Relaxed structures from a DFT study of interstitial H in amorphous In-Ga oxide (In:Ga = 2:1)

They can include metastable forms and reference structures, such as a clean host or a free molecule. Learned potentials proposed many of the starting structures, and made any amorphous part.

A periodic cell (Ga24HIn48O108, charge +1), relaxed in HSE06:
181
Lattice="13.2815 0 0 0 13.2815 0 0 0 13.2815" pbc="T T T"
In 8.397 1.41 0.116
O 10.074 8.416 0.105
O 12.754 9.188 0.147
O 3.242 0.59 0.218
O 5.451 3.874 0.233
O 8.336 4.922 0.195
In 0.284 11.082 0.15
Ga 7.092 11.856 0.181
Ga 1.736 1.678 0.27
In 10.033 6.257 0.272
In 3.7 11.954 0.328
O 8.772 12.677 0.36
In 12.029 0.801 0.493
In 4.885 1.853 0.521
In 3.299 4.882 0.592
O 6.985 7.693 0.604
In 3.344 8.609 0.582
H 10.374 2.86 0.67
Ga 12.732 4.203 0.674
O 4.431 6.66 0.726
O 0.051 2.405 0.758
O 2.247 10.618 0.875
O 2.874 2.905 1.227
O 5.532 12.033 1.17
O 10.427 2.08 1.255
Ga 6.998 4.283 1.273
O 12.222 6.798 1.388
In 8.538 8.724 1.56
O 7.582 2.545 1.664
O 7.697 10.682 1.695
O 11.536 12.532 1.72
O 4.75 9.223 1.928
In 11.8 8.788 1.952
In 9.52 11.818 2.211
O 9.67 6.861 2.29
O 2.102 8.121 2.306
O 12.008 4.3 2.363
In 5.646 7.334 2.38
O 13.195 10.545 2.43
O 5.095 1.417 2.545
O 2.586 5.131 2.503
O 6.679 5.441 2.658
O 10.094 9.763 2.675
In 5.784 10.768 2.818
In 1.96 10.131 2.923
O 8.855 0.232 3.239
In 7.038 1.207 3.211
Ga 2.74 3.315 3.173
In 10.789 2.899 3.251
Ga 12.359 11.982 3.33
In 11.471 6.033 3.369
Ga 2.609 6.726 3.395
O 7.284 8.216 3.398
O 2.334 1.362 3.462
O 3.594 11.444 3.591
In 4.001 0.179 3.772
In 8.305 6.293 3.765
O 9.658 4.635 3.939
O 4.363 6.908 3.993
O 11.947 8.014 3.977
O 6.222 12.63 3.996
O 12.288 1.697 4.123
O 10.735 11.717 4.208
O 1.252 3.436 4.31
O 4.234 3.712 4.3
O 0.457 12.588 4.361
Ga 0.836 1.505 4.506
O 1.374 6.534 4.748
O 5.812 10.105 4.803
O 6.944 2.46 4.862
In 10.598 9.542 4.878
O 1.878 9.755 4.947
In 9.674 0.046 5.122
O 9.968 2.197 5.09
Ga 7.364 8.921 5.174
O 12.274 5.219 5.259
In 5.111 5.442 5.253
O 9.061 7.812 5.282
Ga 5.172 2.546 5.38
Ga 0.827 4.848 5.355
In 8.516 3.69 5.524
O 7.236 5.477 5.503
In 0.297 8.193 5.519
O 8.213 10.6 5.518
O 12.654 10.069 5.602
In 3.761 10.642 5.642
Ga 0.755 11.24 5.646
Ga 6.713 11.788 5.551
O 4.493 0.901 5.679
Ga 11.835 1.875 5.973
O 0.441 1.509 6.35
O 11.134 0.286 6.547
O 2.196 11.921 6.587
O 8.147 12.867 6.563
O 3.836 6.016 6.8
O 6.812 8.2 6.809
O 5.096 3.649 6.862
Ga 11.491 5.677 6.865
O 11.939 7.518 6.858
O 4.12 9.145 6.939
O 10.337 10.018 6.93
O 5.353 11.703 6.859
O 9.748 5.058 6.964
O 1.295 4.461 7.096
In 8.308 6.722 7.096
O 11.662 3.213 7.29
O 1.437 7.896 7.343
Ga 8.911 11.1 7.308
Ga 3.247 7.642 7.391
O 8.335 2.845 7.548
In 4.705 0.226 7.71
In 1.262 0.168 7.773
In 3.268 4.299 7.899
Ga 11.001 8.713 7.977
In 5.851 9.646 8.017
O 2.964 1.283 8.122
O 13.087 11.936 8.139
Ga 9.992 3.457 8.167
In 8.338 0.749 8.4
O 6.246 1.401 8.541
In 0.117 3.348 8.508
In 6.509 3.593 8.486
O 9.62 7.629 8.543
O 7.648 10.567 8.522
In 11.487 13.227 8.534
O 12.227 5.541 8.603
O 7.263 5.62 8.574
O 9.714 12.167 8.719
In 0.169 7.213 8.803
O 10.222 1.622 9.031
O 3.972 7.506 9.123
O 13.177 1.2 9.249
O 12.369 9.004 9.204
O 2.066 3.428 9.432
O 4.765 4.523 9.421
In 5.694 6.507 9.541
O 4.881 10.41 9.628
In 0.301 10.71 9.698
O 9.954 4.128 9.894
O 4.375 13.097 9.895
O 2.18 9.989 10.001
In 2.961 1.503 10.211
O 1.446 6.45 10.206
O 6.668 8.358 10.167
O 7.866 0.035 10.323
In 8.661 7.949 10.344
In 8.425 11.343 10.327
Ga 3.408 11.467 10.276
O 1.709 12.709 10.303
O 12.699 3.783 10.546
O 6.811 3.255 10.635
In 6.103 1.002 10.744
In 11.371 5.508 10.671
In 2.781 8.067 10.681
O 9.655 9.72 10.735
In 10.969 2.431 10.853
Ga 0.382 0.525 11.148
In 1.458 4.494 11.137
Ga 5.582 9.84 11.228
Ga 5.069 4.06 11.332
O 4.502 2.229 11.419
In 8.326 4.416 11.445
O 9.398 6.307 11.368
O 12.171 7.275 11.405
O 6.145 5.746 11.488
O 12.589 10.961 11.495
O 11.876 0.787 11.684
O 1.506 1.974 11.686
O 3.398 4.808 11.845
In 11.355 9.212 11.793
O 7.02 10.832 11.902
O 4.086 10.966 11.927
O 4.663 8.376 11.982
O 9.314 2.582 12.053
O 1.955 8.005 12.538
Ga 5.774 7.038 12.718
O 6.462 0.7 12.831
O 11.319 4.717 12.818
In 0.202 7.126 13.049
O 0.9 5.086 13.143
O 0.6 13.133 13.155

A periodic cell (Ga24HIn48O108, charge -1), relaxed in r2SCAN:
181
Lattice="13.2815 0 0 0 13.2815 0 0 0 13.2815" pbc="T T T"
O 3.304 0.636 0.083
O 9.983 8.437 0.129
O 5.427 3.914 0.234
O 8.301 4.927 0.196
Ga 7.023 12.047 0.167
In 8.643 1.478 0.298
In 9.97 6.281 0.257
O 8.791 12.664 0.334
Ga 1.698 1.606 0.366
In 0.23 11.329 0.384
In 3.582 11.996 0.381
In 4.91 1.867 0.522
Ga 12.684 4.305 0.628
In 3.199 4.88 0.594
O 6.924 7.659 0.593
In 3.263 8.64 0.637
In 12.067 0.917 0.696
O 0.061 2.595 0.667
O 4.336 6.683 0.699
O 0.72 0.039 0.89
O 2.211 10.617 0.985
O 5.449 12.041 1.182
O 2.864 2.882 1.262
Ga 6.966 4.297 1.275
O 12.217 6.916 1.304
O 10.414 1.877 1.424
In 8.45 8.747 1.565
O 11.581 12.327 1.635
O 7.56 2.585 1.712
O 7.641 10.713 1.683
In 11.78 8.868 1.886
O 4.719 9.205 1.958
In 9.524 11.793 2.155
O 11.994 4.386 2.336
O 9.639 6.869 2.276
In 5.588 7.306 2.376
O 2.067 8.112 2.374
O 2.577 5.115 2.539
O 13.188 10.455 2.549
O 5.066 1.431 2.566
O 6.626 5.434 2.676
O 10.041 9.742 2.685
In 5.768 10.76 2.82
In 1.957 10.124 3.03
O 8.785 0.145 3.23
In 7.017 1.179 3.188
In 10.78 2.904 3.167
Ga 2.74 3.278 3.185
Ga 12.363 11.964 3.342
In 11.445 6.074 3.362
Ga 2.592 6.704 3.432
O 7.238 8.21 3.386
O 2.355 1.327 3.494
O 3.591 11.403 3.65
In 4.01 0.139 3.799
In 8.281 6.283 3.75
O 9.659 4.649 3.93
O 11.943 8.033 3.95
O 4.343 6.908 4.04
O 6.175 12.615 4.006
O 12.311 1.68 4.092
O 10.732 11.717 4.203
O 1.252 3.39 4.322
O 4.233 3.698 4.306
O 0.446 12.562 4.413
Ga 0.84 1.423 4.514
O 1.362 6.497 4.779
O 5.787 10.085 4.825
O 6.984 2.423 4.851
In 10.565 9.543 4.86
O 9.991 2.184 5.049
In 9.64 0.038 5.095
O 1.853 9.746 5.061
O 12.267 5.176 5.243
O 9.053 7.803 5.249
Ga 7.334 8.913 5.164
Ga 5.213 2.526 5.343
In 5.108 5.423 5.29
Ga 0.817 4.8 5.362
In 8.55 3.67 5.51
O 7.243 5.449 5.499
In 0.266 8.185 5.501
O 8.2 10.592 5.483
Ga 6.673 11.772 5.571
O 4.514 0.9 5.69
O 12.613 10.065 5.651
In 3.756 10.625 5.727
Ga 0.705 11.251 5.774
Ga 11.832 1.858 5.934
O 0.442 1.467 6.37
O 11.107 0.276 6.522
O 8.114 12.859 6.549
O 2.215 11.968 6.599
O 5.185 3.631 6.822
Ga 11.483 5.645 6.842
O 11.894 7.486 6.803
O 6.796 8.144 6.773
O 3.852 5.911 6.882
O 10.282 9.992 6.922
O 5.313 11.713 6.876
O 9.746 5.025 6.955
O 4.112 9.058 6.973
O 1.297 4.39 7.101
In 8.303 6.681 7.056
O 11.668 3.187 7.272
O 1.407 7.823 7.302
Ga 8.868 11.091 7.288
Ga 3.202 7.549 7.379
O 8.38 2.811 7.527
In 4.754 0.286 7.737
In 1.356 0.21 7.829
In 3.266 4.005 7.853
Ga 10.981 8.682 7.936
O 3.09 1.578 8.072
In 5.828 9.507 8.11
O 13.102 11.912 8.137
Ga 10.018 3.406 8.18
In 8.373 0.725 8.407
O 6.327 1.425 8.545
In 0.081 3.347 8.545
In 6.553 3.572 8.483
O 9.632 7.556 8.508
O 7.562 10.598 8.472
In 11.485 13.184 8.494
O 12.24 5.511 8.579
O 7.26 5.61 8.592
O 9.689 12.13 8.702
In 0.157 7.215 8.794
O 10.257 1.595 9.063
O 12.369 8.991 9.108
O 3.8 7.427 9.153
O 13.117 1.176 9.283
O 4.729 4.407 9.404
In 5.542 6.411 9.447
O 1.996 3.432 9.519
O 4.759 10.425 9.624
In 0.118 10.735 9.848
O 1.955 12.888 9.829
O 9.959 4.112 9.883
O 6.504 8.283 9.887
O 2.052 10.043 9.909
O 4.515 13.167 9.883
Ga 3.305 11.565 10.146
In 8.459 7.792 10.201
O 7.9 0.029 10.342
In 3 1.531 10.256
In 8.309 11.315 10.315
O 1.293 6.566 10.373
O 6.795 3.272 10.647
O 12.678 3.806 10.581
In 11.32 5.543 10.633
In 2.713 8.211 10.681
O 9.309 9.583 10.748
In 6.174 1.042 10.802
In 11 2.403 10.936
H 11.654 10.742 10.864
Ga 0.321 0.427 11.051
In 1.405 4.571 11.157
O 9.315 6.297 11.343
Ga 5.361 10.063 11.322
Ga 5.056 4.074 11.359
O 6.054 5.797 11.45
O 12.009 7.374 11.356
O 4.536 2.249 11.482
In 8.338 4.376 11.453
O 0.328 11.928 11.633
O 1.474 1.732 11.726
O 3.365 4.811 11.842
In 11.076 9.237 11.776
O 11.914 0.816 11.86
O 6.863 10.946 11.916
O 3.861 11.096 11.881
O 9.241 2.526 11.966
O 4.617 8.485 12.001
O 1.865 8.205 12.54
Ga 5.682 7.08 12.69
O 11.308 4.846 12.751
O 6.557 0.711 12.91
In 0.125 7.245 12.911
O 0.891 5.223 13.146
O 12.591 9.489 13.278

A periodic cell (Ga24HIn48O108, charge -1), relaxed in HSE06:
181
Lattice="13.2815 0 0 0 13.2815 0 0 0 13.2815" pbc="T T T"
O 12.575 9.503 0.019
O 9.955 8.398 0.111
O 3.304 0.635 0.156
O 5.411 3.889 0.245
O 8.273 4.902 0.16
In 9.901 6.269 0.245
Ga 7.025 12.062 0.155
In 8.659 1.489 0.308
Ga 1.69 1.606 0.37
In 0.241 11.329 0.37
In 3.593 11.995 0.377
O 8.777 12.688 0.363
In 4.921 1.849 0.525
O 0.046 2.594 0.649
Ga 12.679 4.308 0.625
In 3.225 4.865 0.602
O 6.936 7.659 0.587
In 3.268 8.624 0.645
In 12.057 0.919 0.69
O 4.346 6.68 0.698
O 0.697 0.036 0.874
O 2.224 10.619 0.971
O 5.457 12.013 1.164
O 2.844 2.888 1.276
Ga 6.957 4.282 1.266
O 12.294 6.961 1.374
O 10.421 1.875 1.453
In 8.46 8.748 1.568
O 11.564 12.341 1.648
O 7.547 2.568 1.7
O 7.657 10.706 1.69
In 11.816 8.888 1.919
O 4.735 9.2 1.945
In 9.519 11.796 2.164
O 11.995 4.397 2.334
O 9.65 6.847 2.269
In 5.604 7.305 2.37
O 2.099 8.129 2.386
O 2.581 5.126 2.528
O 13.212 10.473 2.547
O 5.083 1.41 2.56
O 6.656 5.445 2.646
O 10.061 9.742 2.671
In 5.776 10.758 2.81
In 1.979 10.135 3.015
In 7.023 1.176 3.199
In 10.799 2.919 3.181
Ga 2.744 3.293 3.191
O 8.774 0.126 3.255
In 11.464 6.09 3.346
Ga 12.359 11.969 3.333
Ga 2.602 6.706 3.432
O 7.249 8.201 3.379
O 2.367 1.345 3.528
In 8.292 6.279 3.748
O 3.587 11.42 3.656
In 4.014 0.148 3.801
O 9.662 4.646 3.939
O 4.359 6.887 4.025
O 11.935 8.041 3.976
O 6.174 12.61 3.999
O 12.329 1.729 4.121
O 10.734 11.71 4.208
O 1.278 3.414 4.349
O 4.252 3.716 4.292
O 0.433 12.573 4.401
Ga 0.853 1.458 4.538
O 6.984 2.434 4.842
O 1.368 6.512 4.779
O 5.781 10.083 4.808
In 10.577 9.544 4.858
O 9.992 2.181 5.047
O 1.867 9.754 5.039
In 9.651 0.039 5.1
O 9.042 7.798 5.245
Ga 7.33 8.909 5.158
Ga 5.215 2.542 5.334
O 12.274 5.199 5.25
In 5.104 5.431 5.304
Ga 0.818 4.821 5.378
In 8.554 3.666 5.505
O 7.238 5.442 5.483
In 0.274 8.191 5.511
O 8.179 10.588 5.493
Ga 6.664 11.767 5.562
O 4.521 0.918 5.68
O 12.632 10.065 5.658
In 3.76 10.627 5.73
Ga 0.725 11.248 5.72
Ga 11.837 1.861 5.95
O 0.443 1.455 6.385
O 11.107 0.283 6.526
O 8.126 12.855 6.544
O 2.192 11.957 6.606
O 5.161 3.63 6.824
Ga 11.48 5.651 6.848
O 11.907 7.486 6.812
O 6.789 8.139 6.761
O 5.296 11.742 6.85
O 3.842 5.915 6.884
O 10.277 9.989 6.906
O 9.747 5.028 6.958
In 8.287 6.676 7.045
O 4.117 9.068 6.983
O 1.291 4.386 7.114
O 11.67 3.185 7.289
O 1.415 7.818 7.303
Ga 8.86 11.085 7.28
Ga 3.21 7.556 7.395
O 8.377 2.815 7.522
In 4.744 0.306 7.721
In 1.337 0.191 7.839
In 3.254 4.011 7.861
Ga 10.979 8.684 7.925
O 3.071 1.571 8.076
In 5.834 9.475 8.128
Ga 10.012 3.41 8.175
O 13.076 11.925 8.207
In 8.361 0.721 8.392
O 6.324 1.429 8.529
In 6.538 3.565 8.471
O 9.609 7.576 8.482
O 7.554 10.587 8.462
In 11.465 13.181 8.495
In 0.078 3.348 8.562
O 12.229 5.525 8.591
O 7.227 5.589 8.55
O 9.678 12.122 8.695
In 0.151 7.217 8.78
O 10.238 1.584 9.056
O 12.366 8.982 9.101
O 3.821 7.438 9.165
O 13.101 1.183 9.294
O 4.719 4.402 9.402
O 1.985 3.439 9.53
In 5.547 6.394 9.455
O 4.768 10.417 9.629
O 1.959 12.883 9.822
O 9.977 4.096 9.887
O 6.529 8.244 9.862
O 2.05 10.039 9.932
In 0.113 10.714 9.86
O 4.512 13.17 9.853
Ga 3.309 11.567 10.128
In 2.99 1.527 10.244
In 8.48 7.802 10.193
O 7.872 0.011 10.307
O 1.312 6.578 10.334
In 8.301 11.305 10.293
O 6.792 3.276 10.636
O 12.675 3.814 10.591
In 11.325 5.537 10.657
In 2.714 8.211 10.684
In 6.162 1.031 10.785
O 9.306 9.587 10.761
In 11.006 2.381 10.908
H 11.658 10.701 10.895
Ga 0.313 0.416 11.05
In 1.407 4.611 11.146
O 9.299 6.276 11.312
Ga 5.349 10.094 11.338
Ga 5.042 4.062 11.351
In 8.354 4.341 11.432
O 12.018 7.367 11.376
O 4.535 2.232 11.461
O 6.009 5.797 11.455
O 0.305 11.918 11.624
O 1.491 1.681 11.73
In 11.069 9.216 11.798
O 11.912 0.822 11.863
O 3.351 4.776 11.859
O 6.868 10.957 11.908
O 3.868 11.139 11.867
O 9.271 2.518 11.977
O 4.624 8.507 12.009
O 1.878 8.168 12.547
Ga 5.684 7.093 12.69
O 11.295 4.893 12.779
O 6.55 0.708 12.889
In 0.119 7.251 12.94
O 0.866 5.231 13.124

A periodic cell (Ga24HIn48O108, charge -1), relaxed in r2SCAN:
181
Lattice="13.2815 0 0 0 13.2815 0 0 0 13.2815" pbc="T T T"
O 3.257 0.613 0.214
O 5.473 3.883 0.238
O 8.314 4.949 0.214
O 10.078 8.409 0.184
O 12.791 9.082 0.21
Ga 7.067 12.008 0.168
In 8.6 1.483 0.261
Ga 1.737 1.683 0.264
In 10.047 6.212 0.289
In 0.132 11.101 0.328
In 3.613 11.958 0.391
O 8.819 12.667 0.352
In 12.03 0.763 0.491
In 4.912 1.852 0.549
Ga 12.658 4.149 0.65
In 3.263 4.907 0.58
O 6.972 7.705 0.61
In 3.309 8.627 0.616
O 4.422 6.673 0.727
O 0.066 2.392 0.77
O 2.184 10.605 0.931
O 2.896 2.921 1.22
O 5.491 12.044 1.165
O 10.44 1.778 1.303
Ga 6.999 4.288 1.302
O 12.128 6.64 1.304
In 8.514 8.739 1.594
O 11.712 12.289 1.616
O 7.7 10.717 1.706
O 7.634 2.591 1.761
In 11.766 8.663 1.966
O 4.736 9.219 1.958
In 9.578 11.821 2.193
O 11.941 4.183 2.345
O 9.647 6.84 2.31
In 5.637 7.329 2.39
O 2.099 8.104 2.36
O 2.623 5.144 2.519
O 13.211 10.381 2.509
O 5.111 1.439 2.591
O 6.641 5.431 2.698
O 10.098 9.737 2.723
In 5.805 10.777 2.808
In 1.982 10.116 3
In 10.7 2.704 3.139
In 7.069 1.182 3.235
Ga 2.749 3.311 3.151
O 8.888 0.202 3.295
O 2.354 1.359 3.416
In 11.428 5.893 3.375
Ga 2.635 6.718 3.436
O 7.285 8.201 3.418
Ga 12.423 11.845 3.374
O 3.643 11.422 3.56
In 4.002 0.161 3.8
In 8.302 6.261 3.784
O 9.641 4.555 3.916
O 4.381 6.934 4.046
O 11.936 7.871 3.954
O 6.237 12.617 4.008
O 12.24 1.558 4.104
O 1.187 3.432 4.187
O 10.772 11.734 4.203
O 4.205 3.714 4.332
O 0.577 12.544 4.277
Ga 0.801 1.474 4.384
O 1.4 6.503 4.779
O 5.844 10.095 4.806
O 6.984 2.459 4.876
In 10.61 9.492 4.883
O 1.955 9.76 5.054
In 9.756 0.008 5.191
O 10.017 2.14 5.156
Ga 7.371 8.909 5.194
Ga 0.826 4.798 5.323
O 12.282 5.195 5.277
In 5.135 5.446 5.287
O 9.082 7.809 5.303
O 12.689 10.067 5.342
Ga 5.208 2.548 5.36
O 7.265 5.461 5.532
In 0.288 8.179 5.479
O 8.254 10.575 5.532
In 8.573 3.662 5.552
Ga 6.77 11.789 5.562
O 4.554 0.899 5.68
In 3.867 10.645 5.671
Ga 0.864 11.274 5.685
Ga 11.86 1.821 6.005
O 0.489 1.582 6.235
O 2.476 12.082 6.482
O 8.171 12.864 6.569
O 11.22 0.219 6.73
O 5.169 3.67 6.834
O 11.896 7.578 6.828
O 6.809 8.165 6.813
Ga 11.495 5.721 6.855
O 3.871 6.004 6.861
O 10.405 10.1 6.94
O 5.462 11.677 6.907
H 12.437 12.365 6.873
O 1.333 4.405 7.044
O 9.766 5.061 6.967
O 4.146 9.113 6.972
In 8.311 6.697 7.114
O 0.005 11.985 7.242
O 11.676 3.202 7.285
O 1.409 7.895 7.324
Ga 8.914 11.106 7.336
Ga 3.217 7.629 7.397
In 1.412 0.323 7.627
O 8.383 2.835 7.576
In 4.755 0.21 7.714
In 3.292 4.191 7.858
Ga 10.969 8.746 7.991
O 3.103 1.491 8.061
In 5.856 9.584 8.109
Ga 10.045 3.425 8.207
In 8.392 0.757 8.45
In 0.127 3.382 8.5
In 6.538 3.587 8.495
O 6.294 1.409 8.558
O 7.264 5.628 8.625
O 12.261 5.591 8.567
O 9.62 7.626 8.556
O 7.672 10.504 8.552
O 9.648 12.197 8.748
In 0.148 7.32 8.849
In 11.521 13.204 8.921
O 0.067 1.255 9.131
O 10.271 1.663 9.146
O 3.877 7.523 9.159
O 12.318 9.095 9.208
O 2.076 3.483 9.446
O 4.756 4.492 9.417
In 5.605 6.492 9.515
O 4.726 10.399 9.635
In 13.258 10.984 9.776
O 9.925 4.208 9.88
O 4.388 13.123 9.869
O 1.923 10.128 10.026
O 6.578 8.373 10.054
In 2.99 1.562 10.189
O 1.764 12.845 10.211
O 1.392 6.519 10.262
In 8.571 7.954 10.32
Ga 3.272 11.536 10.252
O 7.866 0.037 10.371
In 8.403 11.343 10.367
O 12.701 3.838 10.514
O 6.772 3.276 10.646
In 11.344 5.581 10.604
In 2.686 8.232 10.666
In 6.144 1.041 10.801
O 9.588 9.696 10.788
In 10.956 2.597 11.027
Ga 0.416 0.598 11.124
In 1.446 4.526 11.141
Ga 5.452 9.974 11.276
Ga 5.069 4.067 11.353
In 8.276 4.472 11.447
O 9.367 6.358 11.392
O 12.146 7.315 11.373
O 4.512 2.228 11.477
O 6.135 5.787 11.484
O 11.908 0.864 11.631
O 1.526 2.048 11.685
O 12.413 10.987 11.731
O 3.407 4.837 11.833
O 9.142 2.573 11.94
In 11.295 9.211 11.885
O 6.935 10.9 11.915
O 3.95 11.036 11.922
O 4.647 8.453 12.012
O 1.98 7.944 12.558
O 11.297 4.643 12.702
Ga 5.747 7.086 12.711
O 6.55 0.71 12.914
In 0.19 7.089 13.017
O 0.64 13.155 13.108
O 0.882 5.052 13.163

A periodic cell (Ga24HIn48O108, charge -1), relaxed in HSE06:
181
Lattice="13.2815 0 0 0 13.2815 0 0 0 13.2815" pbc="T T T"
O 5.474 3.866 0.243
O 8.327 4.928 0.201
O 10.052 8.393 0.189
O 12.773 9.078 0.223
Ga 7.062 12.018 0.17
O 3.255 0.63 0.257
In 8.623 1.48 0.276
Ga 1.747 1.713 0.266
In 10.04 6.216 0.288
In 0.124 11.089 0.329
In 3.591 11.977 0.406
O 8.804 12.676 0.382
In 12.044 0.767 0.505
In 4.931 1.84 0.552
Ga 12.658 4.166 0.641
In 3.294 4.903 0.585
O 6.978 7.7 0.61
In 3.303 8.623 0.641
O 4.422 6.681 0.722
O 0.067 2.402 0.761
O 2.185 10.612 0.939
O 5.479 12.019 1.149
O 2.898 2.937 1.236
O 10.453 1.762 1.338
Ga 7.008 4.279 1.291
O 12.14 6.654 1.31
In 8.507 8.739 1.603
O 11.698 12.293 1.613
O 7.62 2.572 1.747
O 7.7 10.712 1.718
O 4.758 9.21 1.947
In 11.768 8.656 1.975
In 9.568 11.817 2.205
O 11.947 4.2 2.339
O 9.65 6.826 2.308
In 5.647 7.324 2.384
O 2.125 8.129 2.389
O 2.638 5.161 2.511
O 13.21 10.383 2.499
O 5.119 1.415 2.584
O 6.668 5.439 2.668
O 10.105 9.732 2.721
In 5.792 10.779 2.805
In 1.973 10.139 3.008
In 10.725 2.726 3.144
In 7.065 1.182 3.245
Ga 2.769 3.334 3.161
O 8.858 0.175 3.31
In 11.43 5.899 3.372
Ga 2.646 6.726 3.443
O 7.286 8.193 3.417
Ga 12.414 11.841 3.359
O 2.374 1.386 3.456
O 3.634 11.437 3.566
In 4.005 0.168 3.815
In 8.305 6.261 3.78
O 9.649 4.561 3.923
O 4.398 6.912 4.037
O 11.934 7.866 3.953
O 6.225 12.616 4.009
O 12.263 1.609 4.115
O 1.216 3.468 4.205
O 10.767 11.738 4.196
O 0.569 12.533 4.25
O 4.232 3.73 4.33
Ga 0.816 1.532 4.397
O 1.408 6.517 4.784
O 5.824 10.096 4.797
O 6.987 2.467 4.872
In 10.62 9.476 4.874
O 10.017 2.142 5.133
O 1.956 9.77 5.051
In 9.751 0.013 5.182
Ga 7.359 8.91 5.19
Ga 0.831 4.821 5.345
O 12.289 5.206 5.283
In 5.136 5.454 5.307
O 9.072 7.804 5.293
O 12.691 10.049 5.335
Ga 5.215 2.561 5.367
In 8.578 3.66 5.546
O 7.262 5.454 5.514
In 0.294 8.181 5.487
O 8.224 10.575 5.537
Ga 6.752 11.785 5.56
O 4.563 0.915 5.683
In 3.861 10.642 5.688
Ga 0.856 11.283 5.665
Ga 11.861 1.836 6.003
O 0.491 1.598 6.24
O 2.464 12.07 6.481
O 8.18 12.862 6.562
O 11.21 0.237 6.707
O 5.155 3.67 6.847
O 11.902 7.568 6.817
O 6.803 8.166 6.803
H 12.435 12.449 6.787
Ga 11.491 5.716 6.862
O 3.871 6.012 6.869
O 10.383 10.075 6.917
O 5.446 11.696 6.898
O 9.763 5.058 6.965
O 4.149 9.121 7.002
O 1.335 4.406 7.062
In 8.296 6.695 7.099
O 13.261 12.043 7.17
O 11.683 3.208 7.291
O 1.412 7.88 7.331
Ga 8.904 11.096 7.323
Ga 3.221 7.636 7.422
In 1.408 0.318 7.609
O 8.391 2.827 7.57
In 4.764 0.222 7.716
In 3.293 4.214 7.874
Ga 10.969 8.732 7.969
O 3.092 1.459 8.073
In 5.862 9.556 8.14
Ga 10.046 3.42 8.197
In 8.403 0.741 8.438
In 0.139 3.352 8.505
In 6.541 3.581 8.495
O 9.602 7.635 8.526
O 7.654 10.517 8.541
O 6.308 1.412 8.556
O 7.233 5.612 8.578
O 12.24 5.611 8.584
O 9.649 12.177 8.732
In 0.146 7.313 8.843
In 11.543 13.15 8.878
O 0.072 1.243 9.122
O 10.288 1.625 9.117
O 3.86 7.497 9.188
O 12.316 9.075 9.186
O 2.08 3.487 9.45
O 4.761 4.482 9.421
In 5.606 6.476 9.52
O 4.718 10.385 9.656
In 13.221 10.961 9.803
O 9.947 4.172 9.882
O 4.404 13.119 9.853
O 6.599 8.325 9.997
O 1.91 10.136 10.048
In 2.994 1.552 10.189
Ga 3.262 11.549 10.248
O 1.792 12.868 10.242
O 7.859 0.018 10.344
O 1.367 6.543 10.287
In 8.58 7.929 10.298
In 8.395 11.327 10.345
O 12.703 3.825 10.507
O 6.791 3.29 10.648
In 11.352 5.558 10.624
In 2.678 8.247 10.679
In 6.151 1.029 10.79
O 9.558 9.677 10.807
In 10.966 2.539 10.969
Ga 0.43 0.585 11.142
In 1.448 4.54 11.135
Ga 5.416 10.038 11.32
Ga 5.073 4.063 11.352
O 9.357 6.332 11.368
O 12.11 7.312 11.394
O 4.531 2.216 11.452
In 8.317 4.43 11.454
O 6.095 5.798 11.491
O 11.932 0.865 11.654
O 1.539 2.035 11.689
O 3.397 4.796 11.849
O 12.392 10.948 11.751
In 11.261 9.198 11.912
O 6.932 10.921 11.911
O 3.936 11.096 11.927
O 9.192 2.547 11.954
O 4.655 8.491 12.027
O 1.98 7.959 12.571
O 11.295 4.677 12.713
Ga 5.743 7.11 12.709
O 6.553 0.708 12.903
In 0.181 7.099 13.005
O 0.866 5.067 13.14
O 0.634 13.136 13.122
